Relaxed structures: Pnma ThSe2(001) on F-43m GaAs(111)A

3 cells of ThSe2(001) on 8 of GaAs(111)A, with [100] along [10-1]; the film is strained by +5.0% and +4.1% in the plane and −3.7% along its normal. The learned potential PET-MAD placed the film on the substrate, for up to three pairs of terminations. DFT then relaxed up to 6 Å on each side of the interface, with the rest of the substrate held and the rest of the film rigid, and the same atoms of each slab alone.

The interface (56 As, 56 Ga, 60 Se and 30 Th atoms), relaxed in r2SCAN+rVV10:
202
Lattice="7.9899 0 0 0 13.8389 0 0 0 57.6" pbc="T T F"
Ga 7.988 0.003 6.95
Ga 3.993 6.923 6.95
As 3.997 2.301 7.816
As 0.002 9.221 7.816
As 7.989 2.205 8.241
As 2.09 5.814 8.236
As 5.909 5.815 8.23
As 3.994 9.125 8.241
As 1.914 12.734 8.23
As 6.084 12.733 8.236
Ga 3.997 0.145 8.898
Ga 2.13 3.381 8.893
Ga 5.86 3.386 8.897
Ga 0.002 7.064 8.898
Ga 1.865 10.306 8.897
Ga 6.125 10.3 8.893
Ga 0.009 -0.001 9.459
Ga 4.004 6.918 9.459
As 1.994 3.462 11.423
As 5.996 3.461 11.426
As 0.001 6.913 11.425
As 2.001 10.381 11.426
As 5.989 10.381 11.423
As 3.996 13.832 11.425
As -0.001 -0.001 11.761
As 3.994 6.918 11.761
Ga 1.998 1.153 12.314
Ga 5.992 1.153 12.314
Ga 0 4.613 12.314
Ga 3.995 4.613 12.314
Ga 1.998 8.073 12.314
Ga 5.992 8.073 12.314
Ga 0 11.532 12.314
Ga 3.995 11.532 12.314
As 1.998 1.153 14.761
As 5.992 1.153 14.761
As 0 4.613 14.761
As 3.995 4.613 14.761
As 1.998 8.073 14.761
As 5.992 8.073 14.761
As 0 11.532 14.761
As 3.995 11.532 14.761
Ga 0 2.307 15.576
Ga 3.995 2.307 15.576
Ga 1.998 5.766 15.576
Ga 5.992 5.766 15.576
Ga 0 9.226 15.576
Ga 3.995 9.226 15.576
Ga 1.998 12.686 15.576
Ga 5.992 12.686 15.576
As 0 2.307 18.023
As 3.995 2.307 18.023
As 1.998 5.766 18.023
As 5.992 5.766 18.023
As 0 9.226 18.023
As 3.995 9.226 18.023
As 1.998 12.686 18.023
As 5.992 12.686 18.023
Ga 0 0 18.838
Ga 3.995 0 18.838
Ga 1.998 3.46 18.838
Ga 5.992 3.46 18.838
Ga 0 6.919 18.838
Ga 3.995 6.919 18.838
Ga 1.998 10.379 18.838
Ga 5.992 10.379 18.838
As 0 0 21.284
As 3.995 0 21.284
As 1.998 3.46 21.284
As 5.992 3.46 21.284
As 0 6.919 21.284
As 3.995 6.919 21.284
As 1.998 10.379 21.284
As 5.992 10.379 21.284
Ga 1.998 1.153 22.1
Ga 5.992 1.153 22.1
Ga 0 4.613 22.1
Ga 3.995 4.613 22.1
Ga 1.998 8.073 22.1
Ga 5.992 8.073 22.1
Ga 0 11.532 22.1
Ga 3.995 11.532 22.1
As 2.007 1.083 24.537
As 6.024 1.204 24.549
As 5.979 8.003 24.542
As 2.051 8.168 24.538
As 7.883 11.55 24.516
As 3.924 4.625 24.553
As 7.987 4.647 24.572
As 4.014 11.522 24.564
Ga 7.955 9.226 25.243
Ga 3.981 2.306 25.32
Ga 1.949 12.564 25.333
Ga 0.074 2.329 25.377
Ga 5.927 5.705 25.429
Ga 1.97 5.891 25.367
Ga 4.096 9.24 25.476
Ga 5.929 12.768 25.462
As 7.987 9.159 27.661
As 1.566 12.633 27.724
As 0.182 1.994 27.781
As 2.12 6.052 27.805
As 3.977 2.329 27.897
As 5.732 5.724 27.922
As 4.226 9.127 28.037
As 6.085 13.022 27.966
Ga 3.711 13.672 28.044
Ga 6.282 3.376 28.148
Ga 2.067 10.295 28.243
Ga 1.827 3.694 28.268
Ga 6.198 10.634 28.32
Ga 7.861 6.802 28.421
Th 3.812 6.902 30.361
Se 2.325 0.041 30.526
Se 2.054 4.357 30.65
Se 1.986 9.336 30.59
Se 7.105 6.946 30.817
Se 7.104 11.347 30.888
Th 4.058 11.469 30.935
Se 7.122 2.377 31.028
Th 4.135 2.26 31.086
Se 4.92 4.821 32.254
Se 4.899 8.997 32.251
Se 5.235 13.725 32.398
Th 0.225 13.834 32.569
Th 7.832 4.705 32.728
Th 7.826 9.143 32.742
Se 2.114 6.905 33.025
Se 2.323 11.613 33.263
Se 2.37 2.136 33.362
Se 6.179 2.42 34.634
Se 6.26 6.878 34.621
Se 6.196 11.285 34.637
Th 3.947 4.533 35.035
Th 3.947 9.146 35.035
Th 3.947 13.759 35.035
Se 0.878 4.57 35.466
Se 0.878 9.183 35.466
Se 0.878 13.796 35.466
Se 3.049 2.237 36.652
Se 3.049 6.85 36.652
Se 3.049 11.463 36.652
Th 7.964 2.274 37.086
Th 7.964 6.887 37.086
Th 7.964 11.5 37.086
Se 5.719 4.55 37.477
Se 5.719 9.163 37.477
Se 5.719 13.776 37.477
Se 1.724 4.553 39.017
Se 1.724 9.166 39.017
Se 1.724 13.779 39.017
Th 3.978 2.269 39.408
Th 3.978 6.882 39.408
Th 3.978 11.495 39.408
Se 7.046 2.233 39.844
Se 7.046 6.846 39.844
Se 7.046 11.459 39.844
Se 4.874 4.568 41.028
Se 4.874 9.181 41.028
Se 4.874 13.794 41.028
Th 7.947 4.526 41.457
Th 7.947 9.139 41.457
Th 7.947 13.752 41.457
Se 2.204 2.252 41.851
Se 2.204 6.865 41.851
Se 2.204 11.478 41.851
Se 6.195 2.255 43.397
Se 6.195 6.868 43.397
Se 6.195 11.481 43.397
Th 3.947 4.533 43.788
Th 3.947 9.146 43.788
Th 3.947 13.759 43.788
Se 0.878 4.57 44.218
Se 0.878 9.183 44.218
Se 0.878 13.796 44.218
Se 3.049 2.237 45.404
Se 3.049 6.85 45.404
Se 3.049 11.463 45.404
Th 7.964 2.274 45.838
Th 7.964 6.887 45.838
Th 7.964 11.5 45.838
Se 5.761 4.559 46.225
Se 5.761 9.171 46.225
Se 5.761 13.784 46.225
Se 1.828 4.539 47.66
Se 1.828 9.152 47.66
Se 1.828 13.765 47.66
Th 3.99 2.24 48.361
Th 3.99 6.852 48.361
Th 3.99 11.465 48.361
Se 6.96 2.24 48.567
Se 6.96 6.853 48.567
Se 6.96 11.465 48.567
Th 0.15 4.546 49.876
Th 0.15 9.159 49.876
Th 0.15 13.772 49.876
Se 4.882 4.545 50.011
Se 4.882 9.158 50.011
Se 4.882 13.771 50.011
Se 1.77 2.234 50.747
Se 1.77 6.847 50.747
Se 1.77 11.46 50.747

The strained slab of Pnma ThSe2(001) alone (60 Se and 30 Th atoms), relaxed in r2SCAN+rVV10:
90
Lattice="7.9899 0 0 0 13.8389 0 0 0 34.56" pbc="T T F"
Se 2.271 4.222 6.868
Se 2.264 9.536 6.881
Se 2.428 13.797 7.221
Th 2.865 6.878 7.728
Se 7.836 6.872 7.821
Se 7.152 2.345 7.878
Se 7.154 11.412 7.887
Th 4.106 2.336 8.032
Th 4.11 11.418 8.043
Se 4.858 4.947 9.108
Se 4.864 8.8 9.101
Th 0.287 13.803 9.291
Se 5.239 13.799 9.401
Th 7.727 4.599 9.676
Th 7.731 9.148 9.674
Se 2.285 2.227 10.203
Se 2.285 11.539 10.207
Se 2.064 6.892 10.376
Se 6.121 2.529 11.547
Se 6.239 6.875 11.566
Se 6.102 11.216 11.553
Th 3.911 4.543 11.968
Th 3.911 9.156 11.968
Th 3.911 13.769 11.968
Se 0.842 4.58 12.399
Se 0.842 9.193 12.399
Se 0.842 13.806 12.399
Se 3.013 2.248 13.585
Se 3.013 6.86 13.585
Se 3.013 11.473 13.585
Th 7.928 2.285 14.019
Th 7.928 6.898 14.019
Th 7.928 11.511 14.019
Se 5.683 4.561 14.409
Se 5.683 9.174 14.409
Se 5.683 13.787 14.409
Se 1.688 4.564 15.95
Se 1.688 9.177 15.95
Se 1.688 13.79 15.95
Th 3.942 2.28 16.341
Th 3.942 6.893 16.341
Th 3.942 11.506 16.341
Se 7.01 2.244 16.777
Se 7.01 6.857 16.777
Se 7.01 11.47 16.777
Se 4.838 4.578 17.961
Se 4.838 9.191 17.961
Se 4.838 13.804 17.961
Th 7.911 4.537 18.39
Th 7.911 9.15 18.39
Th 7.911 13.762 18.39
Se 2.168 2.262 18.783
Se 2.168 6.875 18.783
Se 2.168 11.488 18.783
Se 6.159 2.266 20.329
Se 6.159 6.878 20.329
Se 6.159 11.492 20.329
Th 3.911 4.543 20.72
Th 3.911 9.156 20.72
Th 3.911 13.769 20.72
Se 0.842 4.58 21.151
Se 0.842 9.193 21.151
Se 0.842 13.806 21.151
Se 3.013 2.248 22.337
Se 3.013 6.86 22.337
Se 3.013 11.473 22.337
Th 7.928 2.285 22.771
Th 7.928 6.898 22.771
Th 7.928 11.511 22.771
Se 5.725 4.569 23.158
Se 5.725 9.182 23.158
Se 5.725 13.795 23.158
Se 1.792 4.55 24.593
Se 1.792 9.163 24.593
Se 1.792 13.776 24.593
Th 3.954 2.25 25.294
Th 3.954 6.863 25.294
Th 3.954 11.476 25.294
Se 6.924 2.25 25.5
Se 6.924 6.863 25.5
Se 6.924 11.476 25.5
Th 0.114 4.557 26.809
Th 0.114 9.17 26.809
Th 0.114 13.783 26.809
Se 4.846 4.556 26.944
Se 4.846 9.168 26.944
Se 4.846 13.781 26.944
Se 1.734 2.245 27.68
Se 1.734 6.858 27.68
Se 1.734 11.471 27.68

The interface (56 As, 56 Ga, 60 Se and 30 Th atoms), relaxed in r2SCAN+rVV10:
202
Lattice="7.9899 0 0 0 13.8389 0 0 0 57.6" pbc="T T F"
As 4.051 2.331 6.733
As 7.944 2.33 6.735
As 5.997 5.704 6.73
As 3.949 9.249 6.735
As 0.056 9.25 6.733
As 2.002 12.624 6.73
Ga 0.418 0.232 7.832
Ga 3.59 0.231 7.829
Ga 2.004 2.982 7.829
Ga 5.997 3.459 7.81
Ga 4.413 7.151 7.832
Ga 7.585 7.151 7.829
Ga 5.999 9.901 7.829
Ga 2.002 10.379 7.81
As 2 3.481 10.238
As 0.018 6.909 10.242
As 3.98 6.908 10.241
As 5.995 10.4 10.238
As 4.013 13.829 10.242
As 7.974 13.827 10.241
As 5.994 3.458 10.264
As 1.999 10.378 10.264
Ga 1.998 1.155 11.066
Ga 5.993 1.17 11.062
Ga 4.011 4.605 11.063
Ga 7.975 4.605 11.062
Ga 1.998 8.089 11.062
Ga 5.993 8.075 11.066
Ga 0.016 11.524 11.063
Ga 3.98 11.525 11.062
As 1.998 1.153 13.52
As 5.992 1.153 13.52
As 0 4.613 13.52
As 3.995 4.613 13.52
As 1.998 8.073 13.52
As 5.992 8.073 13.52
As 0 11.532 13.52
As 3.995 11.532 13.52
Ga 0 2.307 14.335
Ga 3.995 2.307 14.335
Ga 1.998 5.766 14.335
Ga 5.992 5.766 14.335
Ga 0 9.226 14.335
Ga 3.995 9.226 14.335
Ga 1.998 12.686 14.335
Ga 5.992 12.686 14.335
As 0 2.307 16.782
As 3.995 2.307 16.782
As 1.998 5.766 16.782
As 5.992 5.766 16.782
As 0 9.226 16.782
As 3.995 9.226 16.782
As 1.998 12.686 16.782
As 5.992 12.686 16.782
Ga 0 0 17.597
Ga 3.995 0 17.597
Ga 1.998 3.46 17.597
Ga 5.992 3.46 17.597
Ga 0 6.919 17.597
Ga 3.995 6.919 17.597
Ga 1.998 10.379 17.597
Ga 5.992 10.379 17.597
As 0 0 20.043
As 3.995 0 20.043
As 1.998 3.46 20.043
As 5.992 3.46 20.043
As 0 6.919 20.043
As 3.995 6.919 20.043
As 1.998 10.379 20.043
As 5.992 10.379 20.043
Ga 1.998 1.153 20.859
Ga 5.992 1.153 20.859
Ga 0 4.613 20.859
Ga 3.995 4.613 20.859
Ga 1.998 8.073 20.859
Ga 5.992 8.073 20.859
Ga 0 11.532 20.859
Ga 3.995 11.532 20.859
As 1.998 1.153 23.305
As 5.992 1.153 23.305
As 0 4.613 23.305
As 3.995 4.613 23.305
As 1.998 8.073 23.305
As 5.992 8.073 23.305
As 0 11.532 23.305
As 3.995 11.532 23.305
Ga 3.993 9.243 24.008
Ga 3.995 2.294 24.139
Ga 1.995 5.744 24.13
Ga 6.007 5.755 24.091
Ga 0.013 9.244 24.135
Ga 1.994 12.697 24.07
Ga 5.989 12.697 24.15
Ga 7.968 2.284 24.282
As 3.977 9.216 26.421
As 4.086 2.313 26.537
As 6.038 5.594 26.534
As 2.066 12.812 26.461
As 2.035 5.624 26.622
As 5.935 12.772 26.632
As 0.124 9.289 26.7
As 7.777 2.281 26.819
Ga 0.017 6.886 26.944
Ga 5.991 10.418 26.933
Ga 4.068 6.891 27.069
Ga 2.175 10.589 27.327
Ga 1.983 3.168 27.365
Ga 0.052 13.722 27.491
Ga 3.949 0.107 27.665
Ga 5.732 3.482 28.112
As 4.545 7.113 29.399
Se 2.938 11.062 29.582
Se 2.226 2.835 29.825
As 0.387 12.996 29.898
Se 2.288 7.086 30.291
Th 3.201 0.122 30.621
Se 6.632 0.526 30.881
Th 4.156 4.712 31.024
Se 7.201 4.723 31.123
Se 7.222 9.509 31.169
Th 4.294 9.244 31.429
Se 4.531 2.189 32.413
Se 4.492 11.988 32.4
Th 0.211 7.076 32.617
Se 5.223 6.893 32.803
Th 7.377 12.022 32.803
Th 7.419 2.516 32.969
Se 1.583 0.26 33.149
Se 2.19 4.851 33.32
Se 2.195 9.204 33.42
Se 5.801 9.694 34.719
Se 5.922 0.15 34.781
Se 5.88 4.388 34.827
Th 3.626 2.454 35.187
Th 3.626 7.067 35.187
Th 3.626 11.68 35.187
Se 0.556 2.417 35.617
Se 0.556 7.03 35.617
Se 0.556 11.643 35.617
Se 2.728 0.137 36.804
Se 2.728 4.75 36.804
Se 2.728 9.363 36.804
Th 7.643 0.1 37.237
Th 7.643 4.713 37.237
Th 7.643 9.325 37.237
Se 5.398 2.437 37.628
Se 5.398 7.05 37.628
Se 5.398 11.662 37.628
Se 1.402 2.433 39.168
Se 1.402 7.046 39.168
Se 1.402 11.659 39.168
Th 3.657 0.105 39.559
Th 3.657 4.718 39.559
Th 3.657 9.331 39.559
Se 6.725 0.141 39.996
Se 6.725 4.754 39.996
Se 6.725 9.367 39.996
Se 4.553 2.419 41.18
Se 4.553 7.032 41.18
Se 4.553 11.645 41.18
Th 7.626 2.461 41.608
Th 7.626 7.074 41.608
Th 7.626 11.687 41.608
Se 1.882 0.122 42.002
Se 1.882 4.735 42.002
Se 1.882 9.348 42.002
Se 5.874 0.119 43.548
Se 5.874 4.732 43.548
Se 5.874 9.345 43.548
Th 3.626 2.454 43.939
Th 3.626 7.067 43.939
Th 3.626 11.68 43.939
Se 0.556 2.417 44.369
Se 0.556 7.03 44.369
Se 0.556 11.643 44.369
Se 2.728 0.137 45.556
Se 2.728 4.75 45.556
Se 2.728 9.363 45.556
Th 7.643 0.1 45.989
Th 7.643 4.713 45.989
Th 7.643 9.325 45.989
Se 5.439 2.428 46.376
Se 5.439 7.041 46.376
Se 5.439 11.654 46.376
Se 1.506 2.448 47.811
Se 1.506 7.061 47.811
Se 1.506 11.674 47.811
Th 3.669 0.134 48.512
Th 3.669 4.747 48.512
Th 3.669 9.36 48.512
Se 6.639 0.134 48.719
Se 6.639 4.747 48.719
Se 6.639 9.36 48.719
Th 7.819 2.441 50.027
Th 7.819 7.053 50.027
Th 7.819 11.666 50.027
Se 4.561 2.442 50.162
Se 4.561 7.055 50.162
Se 4.561 11.668 50.162
Se 1.449 0.14 50.899
Se 1.449 4.752 50.899
Se 1.449 9.366 50.899
